Relaxed structures: P63/mcm Zr5Si3(10-10) on Cmcm NbB(010)

3 cells of Zr5Si3(10-10) on 12 of NbB(010), with [1-213] along [001]; the film is strained by −2.0% and −4.1% in the plane and +2.0% along its normal. The learned potential PET-MAD placed the film on the substrate, for up to three pairs of terminations. DFT then relaxed up to 6 Å on each side of the interface, with the rest of the substrate held and the rest of the film rigid, and the same atoms of each slab alone.

The strained slab of P63/mcm Zr5Si3(10-10) alone (36 Si and 60 Zr atoms), relaxed in r2SCAN+rVV10:
96
Lattice="9.4926 0 0 0 13.1689 0 0 0 25.6" pbc="T T F"
Si 9.114 1.702 6.566
Si 3.701 2.187 6.567
Si 2.785 6.091 6.566
Si 6.865 6.576 6.566
Si 5.949 10.481 6.566
Si 0.537 10.966 6.566
Zr 6.407 1.944 6.951
Zr 7.99 4.14 6.986
Zr 0.079 6.333 6.951
Zr 1.661 8.529 6.986
Zr 3.243 10.723 6.951
Zr 4.826 12.919 6.986
Zr 1.697 0.279 7.427
Zr 1.625 3.607 7.429
Zr 4.861 4.668 7.428
Zr 4.789 7.997 7.429
Zr 8.025 9.058 7.428
Zr 7.954 12.386 7.43
Si 6.319 0.365 9.265
Zr 8.83 1.894 9.311
Zr 3.985 1.994 9.311
Si 6.496 3.523 9.264
Si 9.484 4.754 9.265
Zr 2.502 6.284 9.311
Zr 7.149 6.383 9.311
Si 0.167 7.913 9.264
Si 3.155 9.144 9.265
Zr 5.666 10.673 9.311
Zr 0.821 10.773 9.311
Si 3.331 12.302 9.264
Zr 1.695 0.289 11.085
Zr 1.629 3.599 11.084
Zr 4.859 4.679 11.085
Zr 4.793 7.989 11.084
Zr 8.024 9.068 11.085
Zr 7.957 12.378 11.084
Zr 6.409 1.944 11.606
Zr 7.99 4.139 11.606
Zr 0.08 6.333 11.606
Zr 1.662 8.528 11.606
Zr 3.245 10.723 11.606
Zr 4.826 12.918 11.606
Si 9.136 1.691 12.025
Si 3.68 2.198 12.027
Si 2.807 6.08 12.025
Si 6.845 6.588 12.027
Si 5.971 10.47 12.025
Si 0.516 10.977 12.027
Si 6.843 0.003 13.575
Si 5.971 3.885 13.576
Si 0.515 4.392 13.575
Si 9.135 8.274 13.576
Si 3.679 8.782 13.575
Si 2.807 12.664 13.576
Zr 1.66 1.944 13.995
Zr 3.244 4.139 13.997
Zr 4.825 6.334 13.995
Zr 6.408 8.529 13.997
Zr 7.989 10.724 13.995
Zr 0.079 12.918 13.997
Zr 4.795 1.403 14.515
Zr 8.019 2.482 14.514
Zr 7.959 5.793 14.515
Zr 1.69 6.871 14.514
Zr 1.63 10.183 14.515
Zr 4.854 11.261 14.514
Si 0.181 1.325 16.347
Si 3.138 2.564 16.346
Zr 5.685 4.065 16.28
Zr 0.799 4.21 16.28
Si 3.346 5.714 16.347
Si 6.303 6.953 16.346
Zr 8.849 8.455 16.28
Zr 3.964 8.599 16.28
Si 6.51 10.104 16.347
Si 9.467 11.343 16.346
Zr 2.521 12.844 16.28
Zr 7.128 12.989 16.28
Zr 4.791 1.409 18.178
Zr 8.022 2.481 18.18
Zr 7.955 5.798 18.178
Zr 1.694 6.871 18.18
Zr 1.627 10.188 18.178
Zr 4.858 11.261 18.18
Zr 1.661 1.942 18.657
Zr 3.239 4.143 18.67
Zr 4.825 6.332 18.657
Zr 6.403 8.532 18.67
Zr 7.989 10.722 18.657
Zr 0.075 12.922 18.67
Si 6.857 -0.001 19.02
Si 5.951 3.884 19.018
Si 0.529 4.389 19.02
Si 9.115 8.274 19.018
Si 3.693 8.778 19.02
Si 2.787 12.663 19.018
